Relaxed structures from a DFT study of interstitial H near the interface of amorphous Al2O3 on amorphous SiO2

They can include metastable forms and reference structures, such as a clean host or a free molecule. Learned potentials proposed many of the starting structures, and made any amorphous part.

A periodic cell (Al52HO148Si35, charge -1), relaxed in r2SCAN:
236
Lattice="11 0 0 0 11 0 0 0 24.3453" pbc="T T T"
Al 2.483 2.485 0.031
Al 5.405 1.369 0.051
O 3.8 9.202 0.234
O 2.924 6.352 0.316
Si 6.911 7.475 0.339
Si 8.651 5.269 0.501
O 2.319 0.574 0.745
Al 10.361 2.971 0.709
Al 0.484 0.571 0.787
Al 5.747 4.642 0.775
O 5.193 2.929 0.922
O 9.628 1.45 1.228
Al 9.717 7.811 1.22
O 7.473 4.459 1.317
O 5.915 6.581 1.25
O 7.964 8.366 1.286
Al 3.529 10.579 1.46
O 1.815 8.133 1.621
O 5.029 0.457 1.654
O 2.669 3.279 1.704
O 9.428 6.096 1.7
Al 2.361 6.494 2.054
O 10.863 3.578 2.306
Al 4.264 3.202 2.404
Al 8.48 1.286 2.535
O 0.457 10.901 2.51
O 5.238 4.664 2.557
O 10.466 8.534 2.577
O 7.418 10.879 2.74
O 1.177 5.502 2.813
Al 1.161 9.278 2.827
Al 7.311 9.112 2.886
Al 1.52 3.621 3.028
Al 10.319 5.181 2.966
Al 5.42 6.633 3.018
O 7.088 2.362 3.094
O 2.966 10.026 3.054
Al 5.879 0.961 3.19
Al 7.146 4.224 3.158
O 5.796 8.348 3.159
O 3.591 6.595 3.327
O 4.459 2.088 3.746
O 8.825 4.38 3.752
Al 0.247 0.912 3.938
O 1.59 2.017 3.925
O 9.521 1.384 3.983
O 8.377 8.449 4.117
O 6.583 5.721 4.165
O 2.773 4.088 4.303
O 10.19 6.308 4.325
Al 10.168 8.045 4.316
O 0.968 8.585 4.464
Al 3.831 10.308 4.564
O 5.518 10.873 4.614
Al 3.045 5.742 4.819
Al 3.114 2.356 4.977
Al 9.35 2.408 5.42
Al 9.147 5.245 5.362
O 10.854 3.271 5.458
O 3.549 8.838 5.544
O 0.208 10.924 5.46
O 2.978 0.537 5.566
O 4.434 5.676 5.844
Al 7.885 8.286 5.827
Al 6.267 5.989 5.911
Al 1.867 8.347 5.912
O 8.349 3.715 6.1
O 1.997 6.605 6.113
O 7.93 10.097 6.123
Al 6.45 0.094 6.168
O 8.115 6.488 6.2
O 9.845 8.435 6.175
O 6.122 7.757 6.276
Al 9.668 10.448 6.436
Al 1.583 0.164 6.556
O 6.523 1.73 6.587
O 3.481 3.001 6.67
O 10.339 5.478 6.727
O 9.445 1.259 6.757
Al 4.701 8.602 6.842
Al 10.964 3.908 7.045
Al 7.104 3.197 7.195
O 6.109 4.653 7.162
O 5.55 10.076 7.234
Al 4.326 4.554 7.296
O 1.682 9.517 7.313
Al 9.729 6.897 7.567
O 1.255 1.452 7.703
O 1.524 4.242 7.704
Al 1.791 5.962 7.819
Al 2.492 2.812 8.244
O 10.107 10.49 8.185
Al 10.486 1.312 8.329
O 3.493 5.867 8.35
O 10.119 3.107 8.407
O 0.415 6.978 8.447
O 8.738 8.121 8.525
O 3.983 8.76 8.491
O 8.706 5.685 8.792
O 7.36 3.274 9
O 4.234 3.599 8.977
Al 2.406 9.384 8.978
Al 5.697 9.62 8.966
Al 8.921 9.714 9.219
O 7.309 10.4 9.306
Al 8.977 4.04 9.379
Al 7.728 7.002 9.424
O 6.205 7.933 9.642
O 5.041 0.12 9.704
Al 5.811 3.649 9.84
O 1.896 2.735 9.936
O 2.408 10.854 9.947
Al 3.675 5.337 10.134
O 10.814 1.025 10.183
O 1.709 5.464 10.205
Al 0.636 6.892 10.217
O 1.868 8.217 10.285
O 5.587 5.287 10.408
Al 6.654 0.641 10.505
Al 1.564 1.238 10.796
O 9.495 9.861 10.84
O 8.275 1.221 10.938
O 9.8 4.143 10.921
O 5.896 2.395 11.109
O 3.977 6.877 11.109
Al 4.005 10.819 11.082
Si 9.634 0.408 11.212
O 7.757 6.74 11.16
Al 5.83 6.971 11.225
O 10.301 7.251 11.21
Al 1.475 3.958 11.278
Si 2.898 7.986 11.602
O 3.3 4.147 11.671
O 3.651 9.329 11.876
O 5.804 10.891 11.931
O 3.096 1.007 12.018
O 0.925 2.349 12.195
O 7.592 3.959 12.235
Si 9.032 7.065 12.168
Si 9.172 4.276 12.411
Si 6.43 2.942 12.597
O 10.165 0.61 12.729
O 0.9 4.921 12.652
O 1.975 7.367 12.755
O 5.979 7.743 12.807
O 9.245 5.74 13.069
O 8.549 8.226 13.183
Si 10.777 1.995 13.324
O 5.304 3.85 13.324
Si 3.7 4.018 13.261
O 9.718 3.18 13.433
Si 6.073 0.222 13.492
O 6.843 1.667 13.51
Si 1.659 5.976 13.568
Si 3.224 1.103 13.653
Si 7.044 8.384 13.826
O 3.096 2.683 13.985
O 3.103 5.317 14.027
O 6.854 9.992 14.142
O 4.626 0.491 14.163
O 2.088 0.177 14.325
O 0.75 6.417 14.803
O 0.173 1.744 14.864
O 6.975 7.69 15.289
Si 1.097 0.608 15.536
O 0.253 10.383 16.116
Si 0.088 6.48 16.253
O 9.892 5.406 16.454
O 10.481 7.959 16.508
O 2.007 1.254 16.683
Si 6.89 7.774 16.898
O 1.236 6.156 17.327
O 7.112 9.354 17.339
Si 10.762 9.354 17.264
O 5.475 7.153 17.386
O 8.203 1.121 17.54
O 7.901 6.693 17.547
O 1.708 3.601 17.742
Si 8.928 5.474 17.763
O 8.289 3.962 17.915
O 3.183 8.057 17.894
O 9.483 9.919 18.041
Si 1.967 2.053 18.07
Si 8.005 10.54 18.068
Si 1.912 5.095 18.322
O 3.491 5.489 18.367
Si 4.249 6.937 18.385
O 0.836 9.133 18.43
Si 8.101 2.461 18.531
O 3.387 1.898 18.834
Si 2.323 8.916 18.945
O 0.859 1.337 19.039
O 9.809 5.992 19.029
O 3.059 10.327 19.078
O 6.609 2.271 19.161
O 7.358 10.757 19.546
O 9.162 2.308 19.768
O 1.152 5.138 19.755
Si 3.485 0.65 19.873
O 4.674 7.192 19.945
Si 6.469 0.985 20.161
Si 10.695 5.595 20.334
O 2.313 8.109 20.35
O 4.974 0.47 20.353
Si 0.888 1.217 20.681
O 2.431 0.904 21.088
Si 9.792 2.948 21.141
O 9.713 4.534 21.058
Si 3.621 7.548 21.146
O 0.383 2.642 21.218
O 10.883 0.141 21.302
O 0.009 6.627 21.5
O 6.899 1.476 21.601
O 4.237 8.758 22.036
O 10.049 8.877 22.018
O 3.297 6.259 22.058
O 9.104 2.378 22.474
Si 10.141 10.389 22.547
Si 0.026 7.759 22.634
Si 7.919 1.318 22.83
O 8.613 10.866 22.758
O 1.537 8.261 22.91
Si 4.926 9.411 23.336
O 5.268 10.932 23.331
O 2.571 4.006 23.419
Si 3.459 5.308 23.377
H 3.852 1.837 23.632
O 5.025 5.089 23.622
O 6.187 8.448 23.67
O 7.866 6.373 23.944
O 10.911 10.437 23.956
O 10.462 7.379 24.095
O 7.141 1.642 24.174
O 9.654 4.274 24.18
O 0.718 2.196 24.336
Al 2.437 8.078 24.32

A periodic cell (Al52HO148Si35, charge +1), relaxed in r2SCAN:
236
Lattice="11 0 0 0 11 0 0 0 24.3453" pbc="T T T"
Al 2.466 2.814 0.029
Al 2.149 8.934 0.004
O 0.914 2.01 0.219
Si 7.064 7.411 0.259
O 3.98 9.064 0.273
Si 8.889 5.245 0.417
O 3.138 6.187 0.398
Al 6.001 4.787 0.598
O 2.128 10.622 0.662
Al 10.488 2.903 0.771
Al 0.445 0.402 0.902
O 9.656 1.435 1.235
O 7.677 4.391 1.163
O 6.051 6.515 1.213
Al 9.843 7.856 1.167
O 8.055 8.355 1.189
Al 3.661 10.373 1.548
O 4.963 0.579 1.644
O 9.551 6.123 1.646
O 1.808 8.16 1.586
O 2.787 3.237 1.728
Al 2.415 6.532 1.911
O 5.467 4.073 2.095
O 10.926 3.56 2.353
Al 8.542 1.266 2.572
O 10.498 8.594 2.573
O 0.537 10.964 2.647
O 7.439 10.887 2.656
O 1.285 5.501 2.81
Al 7.415 9.137 2.794
Al 4.112 3.416 2.858
Al 10.367 5.201 2.949
Al 5.443 6.837 2.926
O 5.819 8.509 2.932
Al 1.219 9.297 2.871
Al 1.558 3.644 3.04
Al 7.196 4.152 2.996
O 7.154 2.317 3.077
O 3.053 9.992 3.143
Al 5.913 0.97 3.223
O 3.681 6.584 3.216
O 8.814 4.452 3.663
O 4.524 2.061 3.863
O 6.345 5.617 3.92
O 9.559 1.377 4.017
O 1.664 2.091 4.02
Al 0.3 0.971 4.064
O 3.022 4.117 4.141
O 8.39 8.414 4.051
O 10.271 6.289 4.312
Al 10.199 8.025 4.308
O 0.995 8.578 4.483
O 5.567 10.835 4.608
Al 3.892 10.256 4.666
Al 3.06 5.823 4.758
Al 3.174 2.238 5.089
Al 9.172 5.208 5.322
Al 9.347 2.365 5.477
O 10.839 3.271 5.459
O 0.242 10.919 5.52
O 3.004 0.478 5.637
O 3.566 8.771 5.583
O 4.408 5.709 5.813
Al 6.237 5.945 5.761
Al 7.89 8.231 5.772
O 8.336 3.686 6.032
O 8.022 6.405 5.955
Al 1.868 8.319 5.954
O 1.984 6.566 6.091
O 7.968 10.051 6.082
Al 6.498 0.047 6.185
O 6.11 7.732 6.15
O 9.84 8.366 6.158
O 6.55 1.695 6.55
Al 9.682 10.419 6.47
Al 1.597 0.122 6.646
O 3.467 3.026 6.656
O 10.302 5.483 6.72
O 9.445 1.224 6.793
Al 4.73 8.524 6.885
O 6.095 4.621 7.032
Al 10.963 3.923 7.055
Al 7.096 3.185 7.154
O 5.582 10.017 7.221
Al 4.335 4.576 7.28
O 1.695 9.475 7.353
Al 9.81 6.909 7.621
O 1.272 1.46 7.718
O 1.531 4.241 7.696
Al 1.828 5.949 7.858
O 10.142 10.463 8.201
Al 2.506 2.824 8.277
O 3.538 5.886 8.332
Al 10.501 1.307 8.365
O 10.11 3.107 8.391
O 0.456 6.979 8.452
O 8.754 8.123 8.504
O 4.002 8.756 8.512
O 8.707 5.696 8.744
O 4.243 3.595 8.941
O 7.346 3.299 8.953
Al 2.436 9.381 9.025
Al 5.711 9.629 8.978
Al 8.933 9.71 9.238
O 7.325 10.412 9.291
Al 8.967 4.048 9.365
Al 7.737 7.004 9.409
O 6.22 7.936 9.613
O 5.054 0.134 9.696
Al 5.811 3.652 9.83
O 1.908 2.736 9.951
O 2.427 10.872 9.952
Al 3.699 5.36 10.147
O 10.832 1.028 10.193
O 1.748 5.466 10.155
Al 0.67 6.892 10.242
O 1.891 8.218 10.306
O 5.596 5.298 10.375
Al 6.668 0.662 10.5
Al 1.578 1.241 10.831
O 8.293 1.246 10.907
O 9.804 4.165 10.894
O 9.495 9.874 10.854
O 5.903 2.413 11.098
O 7.768 6.745 11.139
O 3.999 6.887 11.122
Al 4.034 10.847 11.101
Si 9.639 0.422 11.22
Al 5.854 6.985 11.223
O 10.299 7.264 11.169
Al 1.495 3.966 11.278
Si 2.929 8.002 11.626
O 3.314 4.165 11.667
O 3.687 9.343 11.866
O 5.815 10.926 11.927
O 3.08 0.993 12.057
O 0.933 2.372 12.208
O 7.602 3.983 12.198
Si 9.044 7.082 12.151
Si 9.181 4.297 12.391
Si 6.44 2.973 12.588
O 0.902 4.977 12.599
O 10.167 0.631 12.732
O 1.99 7.397 12.768
O 6.007 7.78 12.787
O 9.257 5.759 13.049
O 8.574 8.253 13.153
Si 10.778 2.015 13.333
O 5.319 3.889 13.31
Si 3.712 4.041 13.265
O 9.726 3.207 13.42
Si 6.096 0.256 13.491
O 6.862 1.702 13.498
Si 1.653 5.999 13.563
Si 3.238 1.119 13.694
Si 7.076 8.423 13.804
O 3.118 2.706 13.992
O 3.089 5.33 14.024
O 6.896 10.03 14.118
O 4.653 0.512 14.17
O 2.126 0.219 14.432
O 0.714 6.426 14.778
O 0.16 1.753 14.873
O 7.014 7.739 15.269
Si 1.061 0.624 15.588
O 0.229 10.368 16.123
Si 0.035 6.501 16.219
O 9.846 5.416 16.421
O 10.401 7.968 16.478
O 1.852 1.26 16.825
Si 6.88 7.828 16.87
O 1.193 6.214 17.299
O 5.438 7.24 17.31
Si 10.718 9.339 17.262
O 7.102 9.404 17.339
O 7.848 6.72 17.541
O 8.208 1.165 17.597
Si 8.885 5.51 17.73
O 1.708 3.664 17.768
O 8.251 4.002 17.935
O 3.22 8.239 17.939
O 9.47 9.948 18.067
Si 7.995 10.573 18.087
Si 1.898 2.125 18.162
Si 1.896 5.178 18.298
O 3.46 5.613 18.329
Si 4.247 7.046 18.347
O 0.767 9.045 18.441
Si 8.069 2.511 18.564
O 3.345 1.92 18.869
O 9.796 6.051 18.966
Si 2.242 8.927 19.013
O 6.574 2.294 19.192
O 0.827 1.513 19.254
O 2.765 10.398 19.353
O 7.34 10.784 19.575
O 1.144 5.209 19.744
O 9.115 2.414 19.837
O 4.724 7.234 19.907
Si 3.41 0.722 19.951
Si 6.409 0.99 20.153
O 4.915 0.441 20.33
Si 10.692 5.722 20.268
O 2.309 8.009 20.351
Si 0.879 1.362 20.883
O 9.723 4.704 21.07
Si 3.664 7.528 21.109
Si 9.691 3.125 21.189
O 2.48 1.169 21.253
O 10.994 6.838 21.363
O 0.235 2.707 21.477
O 0.023 0.187 21.576
O 6.737 1.478 21.635
O 4.217 8.781 21.992
O 3.455 6.266 22.078
O 9.882 8.974 22.097
O 8.811 2.73 22.485
Si 10.982 7.87 22.572
Si 10.052 10.46 22.666
Si 7.784 1.543 22.834
O 8.618 0.166 22.862
H 3.64 1.568 22.857
O 1.468 8.447 22.884
O 2.43 4.134 23.305
Si 5.007 9.202 23.306
O 5.498 10.693 23.323
Si 3.492 5.335 23.4
O 6.258 8.203 23.511
O 5.001 4.722 23.589
O 3.836 1.791 23.79
O 7.963 6.262 23.873
O 10.472 7.337 24.013
O 6.928 1.884 24.176
O 9.977 4.265 24.199
O 10.687 10.296 24.155
Al 5.415 1.073 24.314

A periodic cell (Al52HO148Si35, charge +1), relaxed in r2SCAN:
236
Lattice="11 0 0 0 11 0 0 0 24.3453" pbc="T T T"
Al 2.469 2.805 0.03
Al 2.148 8.918 0.003
O 0.919 1.998 0.226
Si 7.063 7.388 0.256
O 3.979 9.044 0.279
Si 8.891 5.224 0.412
O 3.135 6.178 0.392
Al 6.005 4.764 0.594
O 2.129 10.605 0.663
Al 10.493 2.888 0.779
Al 0.449 0.39 0.903
O 9.657 1.423 1.239
O 7.681 4.372 1.163
O 6.052 6.494 1.212
Al 9.84 7.841 1.161
O 8.051 8.336 1.185
O 4.957 0.567 1.645
O 9.557 6.106 1.636
O 1.802 8.145 1.585
Al 3.661 10.356 1.55
O 2.788 3.231 1.729
Al 2.414 6.519 1.909
O 5.469 4.056 2.093
O 10.928 3.548 2.358
Al 8.54 1.251 2.572
O 10.493 8.582 2.567
O 0.537 10.952 2.647
O 7.435 10.873 2.651
O 1.285 5.49 2.813
Al 7.412 9.123 2.788
Al 4.113 3.405 2.86
Al 10.367 5.19 2.948
Al 5.443 6.821 2.922
O 5.816 8.494 2.926
Al 1.216 9.284 2.868
Al 1.56 3.633 3.043
Al 7.196 4.137 2.995
O 7.153 2.302 3.079
O 3.05 9.977 3.144
Al 5.91 0.957 3.221
O 3.68 6.57 3.212
O 8.813 4.441 3.66
O 4.523 2.049 3.863
O 6.343 5.602 3.919
O 9.557 1.363 4.017
O 1.664 2.079 4.02
O 8.385 8.403 4.048
Al 0.298 0.96 4.064
O 3.022 4.105 4.143
O 10.266 6.28 4.309
Al 10.194 8.016 4.304
O 0.989 8.567 4.481
O 5.565 10.821 4.606
Al 3.889 10.243 4.666
Al 3.057 5.813 4.755
Al 3.173 2.226 5.09
Al 9.168 5.198 5.319
Al 9.344 2.354 5.475
O 10.836 3.258 5.458
O 0.24 10.908 5.52
O 3.002 0.466 5.638
O 3.561 8.758 5.583
O 4.404 5.7 5.811
Al 6.234 5.934 5.758
Al 7.886 8.22 5.769
O 8.332 3.674 6.029
O 8.019 6.395 5.952
Al 1.862 8.309 5.952
O 1.979 6.556 6.088
O 6.107 7.721 6.148
O 7.965 10.04 6.08
Al 6.494 0.035 6.182
O 9.837 8.356 6.155
O 6.544 1.684 6.548
Al 9.679 10.408 6.468
Al 1.594 0.112 6.645
O 3.464 3.014 6.656
O 10.299 5.471 6.716
O 9.441 1.213 6.791
Al 4.726 8.512 6.884
O 6.091 4.61 7.03
Al 10.959 3.912 7.053
Al 7.092 3.174 7.151
O 5.578 10.006 7.218
Al 4.331 4.566 7.278
O 1.691 9.465 7.351
Al 9.806 6.899 7.616
O 1.268 1.45 7.717
O 1.527 4.231 7.694
Al 1.824 5.939 7.854
O 10.138 10.453 8.199
Al 2.502 2.814 8.276
O 3.534 5.878 8.329
Al 10.496 1.297 8.363
O 10.107 3.096 8.389
O 0.452 6.969 8.447
O 8.75 8.114 8.5
O 3.998 8.747 8.511
O 8.703 5.686 8.741
O 4.238 3.588 8.94
O 7.342 3.289 8.95
Al 2.432 9.373 9.023
Al 5.706 9.621 8.975
Al 8.927 9.7 9.235
O 7.32 10.403 9.287
Al 8.963 4.039 9.362
Al 7.733 6.995 9.404
O 6.216 7.928 9.608
O 5.049 0.126 9.694
Al 5.807 3.645 9.827
O 1.904 2.726 9.95
O 2.422 10.864 9.95
Al 3.695 5.352 10.144
O 10.827 1.018 10.191
O 1.743 5.457 10.152
Al 0.667 6.883 10.238
O 1.887 8.209 10.301
O 5.592 5.291 10.371
Al 6.663 0.654 10.496
Al 1.573 1.232 10.831
O 8.288 1.238 10.903
O 9.801 4.157 10.891
O 9.488 9.865 10.851
O 5.898 2.406 11.095
O 7.763 6.737 11.135
O 3.995 6.879 11.119
Al 4.029 10.84 11.1
Si 9.633 0.413 11.217
Al 5.85 6.978 11.218
O 10.295 7.255 11.163
Al 1.49 3.957 11.276
Si 2.924 7.993 11.621
O 3.31 4.158 11.665
O 3.683 9.335 11.862
O 5.809 10.921 11.924
O 3.074 0.982 12.059
Si 9.04 7.075 12.145
O 0.928 2.363 12.207
O 7.597 3.977 12.191
Si 9.177 4.289 12.386
Si 6.436 2.969 12.584
O 0.897 4.967 12.596
O 10.16 0.622 12.729
O 1.984 7.389 12.762
O 6.004 7.777 12.779
O 9.253 5.752 13.044
O 8.572 8.247 13.146
Si 10.77 2.006 13.33
O 5.315 3.886 13.306
Si 3.708 4.037 13.263
O 9.719 3.199 13.416
Si 6.094 0.252 13.487
O 6.858 1.698 13.494
Si 1.647 5.992 13.558
Si 3.235 1.114 13.696
Si 7.074 8.419 13.796
O 3.116 2.701 13.99
O 3.083 5.325 14.021
O 6.896 10.026 14.111
O 4.652 0.507 14.169
O 2.128 0.22 14.445
O 0.704 6.424 14.769
O 0.149 1.742 14.87
O 7.01 7.735 15.259
Si 1.054 0.621 15.593
O 0.234 10.355 16.123
Si 0.024 6.5 16.21
O 9.841 5.409 16.414
O 10.38 7.965 16.467
O 1.823 1.267 16.837
Si 6.88 7.831 16.86
O 1.189 6.229 17.287
O 5.434 7.26 17.305
Si 10.713 9.328 17.258
O 7.11 9.406 17.325
O 7.839 6.714 17.529
O 8.203 1.166 17.595
Si 8.878 5.507 17.721
O 1.73 3.684 17.752
O 8.241 4.001 17.933
O 3.237 8.287 17.959
O 9.474 9.952 18.066
Si 7.998 10.573 18.081
Si 1.895 2.147 18.162
Si 1.899 5.199 18.287
O 3.457 5.648 18.323
Si 4.25 7.076 18.351
O 0.757 9.012 18.436
Si 8.06 2.51 18.564
O 3.345 1.918 18.855
O 9.794 6.058 18.949
Si 2.227 8.935 19.029
O 6.567 2.285 19.196
O 0.822 1.577 19.273
O 2.688 10.42 19.399
O 7.338 10.776 19.568
O 1.142 5.219 19.731
O 9.108 2.418 19.835
O 4.732 7.243 19.912
Si 3.394 0.734 19.953
Si 6.395 0.971 20.144
O 4.901 0.41 20.293
Si 10.69 5.737 20.252
O 2.31 7.998 20.352
Si 0.88 1.388 20.898
O 9.727 4.718 21.053
Si 3.665 7.522 21.111
Si 9.66 3.143 21.189
O 2.49 1.227 21.258
O 10.983 6.859 21.343
O 0.184 2.691 21.529
O 0.07 0.167 21.567
O 6.698 1.44 21.638
O 4.207 8.774 22.001
O 3.459 6.254 22.074
O 9.871 8.989 22.095
O 8.717 2.806 22.455
Si 10.969 7.878 22.563
Si 10.07 10.476 22.655
O 8.66 0.231 22.834
H 3.633 1.57 22.849
Si 7.762 1.566 22.818
O 1.459 8.444 22.882
O 2.429 4.123 23.303
Si 5.006 9.182 23.314
O 5.505 10.67 23.336
Si 3.491 5.323 23.397
O 6.254 8.177 23.507
O 4.999 4.708 23.589
O 3.832 1.778 23.787
O 7.962 6.239 23.869
O 10.457 7.334 23.999
O 10.687 10.297 24.148
O 6.914 1.881 24.172
O 9.98 4.242 24.196
Al 5.408 1.058 24.314

A periodic cell (Al52HO148Si35, charge +1), relaxed in r2SCAN:
236
Lattice="11 0 0 0 11 0 0 0 24.3453" pbc="T T T"
Al 5.426 1.03 0.085
Al 2.5 2.803 0.057
O 0.926 2.029 0.196
O 3.852 8.954 0.233
Si 7.011 7.484 0.262
O 4.184 2.248 0.379
Si 8.782 5.201 0.38
O 3.148 6.061 0.381
Al 5.932 4.886 0.658
O 2.292 10.784 0.746
Al 10.489 2.89 0.805
Al 0.551 0.454 1.002
O 7.561 4.38 1.139
O 5.943 6.591 1.176
Al 9.826 7.767 1.187
O 8.056 8.336 1.208
O 9.753 1.371 1.31
O 1.759 8.198 1.514
O 9.456 6.059 1.605
Al 3.739 10.184 1.599
O 5.145 0.26 1.703
O 2.568 3.479 1.709
Al 2.357 6.546 1.874
Al 4.146 2.894 2.13
O 5.343 4.132 2.081
O 10.855 3.581 2.372
Al 8.568 1.248 2.609
O 10.483 8.504 2.584
O 1.153 5.589 2.717
O 0.522 10.877 2.686
Al 7.416 9.106 2.832
O 7.516 10.848 2.75
Al 10.287 5.198 2.934
O 5.799 8.509 2.918
Al 1.211 9.229 2.905
O 7.109 2.287 3.004
Al 7.094 4.137 3.016
Al 5.359 6.846 2.953
Al 1.505 3.732 3.103
Al 5.937 0.884 3.248
O 3.597 6.599 3.21
O 3.045 9.885 3.176
O 4.413 2.001 3.617
O 8.722 4.444 3.66
O 1.628 2.053 3.878
O 6.308 5.64 3.902
Al 0.294 0.949 4.073
O 9.549 1.366 4.057
O 8.374 8.368 4.078
O 10.211 6.249 4.319
Al 10.182 7.983 4.335
O 2.719 4.146 4.358
O 0.963 8.542 4.514
Al 3.852 10.305 4.684
O 5.549 10.837 4.652
Al 3.016 5.809 4.786
Al 3.118 2.385 4.959
Al 9.124 5.185 5.332
Al 9.361 2.321 5.534
O 10.872 3.178 5.495
O 0.231 10.907 5.539
O 2.964 0.557 5.579
O 3.551 8.819 5.615
O 4.397 5.72 5.807
Al 6.206 5.949 5.755
Al 7.879 8.21 5.799
O 7.989 6.383 5.976
Al 1.862 8.342 5.982
O 8.355 3.658 6.051
O 1.984 6.602 6.133
O 6.093 7.74 6.144
O 7.974 10.028 6.1
Al 6.509 0.032 6.208
O 9.83 8.328 6.18
O 6.573 1.687 6.524
Al 9.689 10.391 6.505
Al 1.609 0.158 6.629
O 3.499 2.993 6.641
O 10.296 5.452 6.706
O 9.43 1.185 6.848
Al 4.722 8.537 6.895
O 6.088 4.605 7.01
Al 10.985 3.905 7.055
Al 7.089 3.177 7.153
Al 4.327 4.552 7.255
O 5.597 10.013 7.25
O 1.695 9.513 7.363
Al 9.819 6.884 7.617
O 1.274 1.455 7.739
O 1.552 4.236 7.693
Al 1.843 5.945 7.861
O 10.157 10.433 8.235
Al 2.525 2.809 8.259
O 3.553 5.87 8.331
Al 10.511 1.29 8.387
O 10.127 3.094 8.399
O 0.456 6.96 8.451
O 8.768 8.103 8.518
O 3.997 8.76 8.526
O 8.709 5.671 8.73
O 4.245 3.578 8.941
O 7.341 3.282 8.951
Al 2.431 9.395 9.027
Al 5.718 9.612 8.995
Al 8.949 9.682 9.271
O 7.336 10.377 9.331
Al 8.969 4.029 9.356
Al 7.739 6.978 9.389
O 6.217 7.902 9.582
O 5.068 0.125 9.71
Al 5.807 3.628 9.832
O 1.92 2.736 9.947
O 2.437 10.877 9.966
Al 3.701 5.342 10.132
O 10.839 1.023 10.214
O 1.752 5.461 10.153
Al 0.673 6.885 10.233
O 1.883 8.22 10.302
O 5.594 5.275 10.376
Al 6.678 0.642 10.518
Al 1.589 1.247 10.832
O 8.299 1.233 10.929
O 9.783 4.154 10.896
O 9.513 9.867 10.886
O 5.909 2.399 11.112
O 7.766 6.721 11.121
O 3.991 6.877 11.099
Al 4.034 10.841 11.105
Si 9.65 0.416 11.242
Al 5.844 6.963 11.181
O 10.299 7.253 11.156
Al 1.503 3.964 11.271
Si 2.928 7.994 11.613
O 3.316 4.16 11.676
O 3.681 9.336 11.866
O 5.814 10.914 11.942
O 3.094 0.994 12.067
Si 9.04 7.07 12.127
O 0.944 2.377 12.208
O 7.593 3.976 12.23
Si 9.173 4.293 12.394
Si 6.437 2.958 12.603
O 0.897 4.974 12.591
O 5.986 7.798 12.715
O 10.178 0.639 12.755
O 1.996 7.39 12.764
O 9.255 5.76 13.044
O 8.562 8.252 13.115
Si 10.791 2.03 13.335
O 5.311 3.87 13.327
Si 3.706 4.035 13.273
O 9.733 3.215 13.428
Si 6.095 0.238 13.504
O 6.863 1.685 13.514
Si 1.645 5.996 13.554
Si 3.247 1.117 13.702
Si 7.055 8.4 13.745
O 3.115 2.701 14.009
O 3.074 5.321 14.034
O 6.878 9.994 14.127
O 4.657 0.506 14.19
O 2.136 0.219 14.443
O 0.694 6.431 14.765
O 0.19 1.791 14.878
O 6.969 7.609 15.156
Si 1.063 0.635 15.581
O 0.197 10.377 16.06
Si 10.997 6.5 16.196
O 9.81 5.404 16.39
O 10.385 7.971 16.492
Si 6.847 7.769 16.746
O 1.832 1.23 16.856
O 7.128 9.357 17.084
O 5.389 7.27 17.243
Si 10.702 9.373 17.222
O 1.144 6.22 17.289
O 8.092 1.156 17.535
O 7.782 6.671 17.481
O 1.745 3.675 17.748
Si 8.823 5.465 17.679
O 8.152 3.967 17.895
O 3.208 8.333 17.931
Si 7.922 10.525 17.91
O 9.428 9.979 17.993
Si 1.934 2.138 18.162
Si 1.877 5.196 18.269
O 3.426 5.67 18.284
Si 4.208 7.103 18.293
O 0.774 9.188 18.41
Si 8.064 2.47 18.546
O 3.394 1.928 18.845
O 9.723 5.991 18.932
Si 2.236 9.028 19.012
O 0.862 1.6 19.285
O 7.12 10.578 19.318
O 6.712 2.213 19.442
O 2.815 10.449 19.472
O 9.254 2.419 19.675
O 1.123 5.231 19.72
O 4.686 7.244 19.862
Si 3.446 0.816 20.024
Si 6.483 0.776 20.186
Si 10.653 5.721 20.221
O 2.261 8.041 20.309
O 4.932 0.575 20.492
Si 0.923 1.383 20.9
Si 3.615 7.553 21.047
Si 9.608 3.098 21.112
O 9.768 4.672 21.062
O 2.515 1.356 21.269
O 10.878 6.889 21.287
O 0.307 0.017 21.512
O 7.154 0.657 21.63
O 0.048 2.535 21.606
O 3.382 6.235 21.974
O 4.232 8.727 21.957
O 8.431 2.825 22.194
O 9.889 9.033 22.222
H 5.465 4.578 22.61
Si 10.948 7.827 22.572
Si 10.36 10.48 22.707
Si 7.916 1.417 22.802
O 1.468 8.316 22.885
O 9.202 0.499 23.12
O 2.55 4.001 23.164
Si 3.335 5.367 23.308
Si 4.87 9.252 23.315
O 5.066 10.817 23.296
O 5.066 4.879 23.438
O 6.256 8.425 23.587
O 7.84 6.264 23.866
O 10.408 7.265 23.993
O 6.987 1.688 24.09
O 9.809 4.144 24.161
O 0.131 10.201 24.155
Al 1.913 9.163 24.319
